Relaxed surfaces of BaTiO3 (P63/mmc)

Miller indices refer to the conventional cell with roughly a = 5.7 Å, c = 14.0 Å. A slab's termination, or an adsorbate's site, needn't be the most stable one. Unless it was free, the lattice is the bulk crystal's, which may come from another functional.

A (11-26) slab with H added as an adsorbate (Ba30HO90Ti30, net moment 1 μB), relaxed in r2SCAN with the first 36 atoms held:
151
Lattice="9.9191 0 0 0 22.1334 0 0 0 24.8263" pbc="T T F"
O 0.335 21.704 5.835
O 4.397 9.983 5.916
Ba 9.866 2.288 6.655
O 3.839 6.832 6.73
Ba 6.777 10.022 6.771
Ba 7.938 21.026 6.798
O 4.932 2.182 6.947
O 8.203 12.639 7.054
O 7.498 1.386 7.204
O 0.83 19.126 7.221
Ti 3.505 10.57 7.277
O 9.37 15.787 7.26
Ti 1.242 21.378 7.3
O 2.165 0.879 7.504
O 5.84 4.696 7.523
O 0.851 4.602 7.646
O 9.152 8.627 7.588
O 2.473 12.101 7.569
O 5.728 19.643 7.62
Ti 6.384 2.82 7.671
Ti 5.167 6.387 7.71
O 4.045 15.881 7.728
Ti 9.781 17.648 7.722
Ti 8.293 14.232 7.793
O 6.507 7.628 8.202
Ba 1.892 14.614 8.233
Ba 3.195 3.602 8.287
Ba 1.659 7.234 8.312
O 4.864 11.062 8.411
O 8.294 18.36 8.366
Ba 4.801 22.104 8.425
O 8.307 3.623 8.481
Ba 0.06 10.968 8.476
O 6.708 14.728 8.496
O 9.894 21.944 8.466
Ba 3.321 18.529 8.587
O 2.603 9.604 8.594
Ti 8.329 7.946 8.988
Ti 9.801 4.397 9.131
Ti 5.015 15.555 9.107
Ti 6.475 19.078 9.125
O 2.385 21.017 9.059
O 0.798 17.203 9.23
O 4.24 6.156 9.328
O 9.083 6.234 9.272
O 9.181 13.754 9.33
O 0.79 2.443 9.352
O 7.518 9.966 9.371
O 5.793 17.283 9.4
Ti 1.643 0.779 9.514
O 5.871 2.428 9.451
Ti 3.408 12.062 9.483
O 4.197 13.691 9.51
O 7.357 20.836 9.491
Ba 6.618 12.451 10.135
Ba 8.285 1.334 10.177
O 3.322 1.409 10.179
O 1.697 5.058 10.229
Ba 4.949 8.826 10.224
O 9.727 8.836 10.208
O 1.724 12.447 10.225
O 3.346 16.147 10.262
O 5.127 19.812 10.306
Ba 6.65 5.216 10.408
Ba 9.917 19.842 10.374
Ba 8.308 16.31 10.485
Ti 3.229 5.77 11.015
O 7.48 7.883 10.987
O 4.083 11.323 11.013
O 0.893 0.252 11.119
Ti 4.944 2.157 11.149
O 4.216 3.911 11.09
O 2.579 7.515 11.13
Ti 8.17 9.667 11.103
O 9.097 11.456 11.134
O 9.071 4.046 11.175
Ti 0.039 13.22 11.172
O 0.892 14.988 11.227
Ti 1.821 16.718 11.185
O 2.359 18.556 11.241
O 5.729 0.33 11.265
O 7.395 18.885 11.269
O 5.902 15.166 11.367
Ti 6.756 20.666 11.356
Ba 1.747 10.059 11.707
Ba 0.032 6.584 11.884
Ba 3.257 21.246 11.88
O 6.639 10.331 12.034
Ba 4.957 17.66 11.975
O 6.635 2.912 12.135
O 4.865 6.601 12.051
O 8.262 21.424 12.083
Ba 1.643 2.98 12.153
Ba 3.333 13.926 12.177
O 8.279 14.086 12.17
O 0.187 17.526 12.213
Ti 8.288 3.582 12.794
O 4.059 1.835 12.878
O 2.672 5.54 12.869
O 4.21 9.143 12.874
O 5.765 12.82 12.887
Ti 6.598 14.41 12.881
O 2.551 16.485 12.919
O 9.144 1.883 12.996
O 9.139 9.201 13.023
O 0.803 12.649 13.034
O 0.707 20.197 13.032
O 7.6 5.438 13.181
Ti 3.536 7.375 13.191
Ti 4.99 10.86 13.196
Ti 1.51 18.508 13.237
O 5.911 20.286 13.225
Ti 0.074 22.072 13.218
Ba 6.694 7.942 13.676
O 1.601 0.661 13.834
O 0.097 4.564 13.814
O 1.686 8.026 13.84
O 3.302 11.641 13.789
O 3.35 19.09 13.775
Ba 5.166 4.389 13.869
Ba 8.191 11.716 13.944
Ba 6.69 0.816 13.957
O 5.686 15.876 13.986
Ba 0.16 15.367 14.081
Ba 8.325 19.211 14.206
Ti 0.184 8.746 14.484
Ti 1.678 12.071 14.544
O 5.943 10.496 14.578
Ti 4.656 20.079 14.592
Ti 3.532 1.525 14.673
O 4.267 6.849 14.717
O 9.017 21.845 14.715
O 7.805 3.533 14.81
O 7.565 14.216 14.777
O 1.069 17.882 14.828
O 4.087 21.789 14.932
Ti 8.774 5.162 14.99
O 9.114 7.258 15.035
O 0.569 10.514 15.074
O 2.383 2.905 15.151
O 8.114 16.875 15.258
O 4.984 2.201 15.355
O 1.733 13.593 15.38
Ti 6.829 15.729 15.425
Ba 2.045 5.438 15.495
Ba 3.516 16.982 15.509
Ba 0.01 2.122 15.692
O 5.252 18.955 15.784
O 9.668 4.764 16.453
O 5.663 15.844 16.941
H 5.908 16.399 17.686
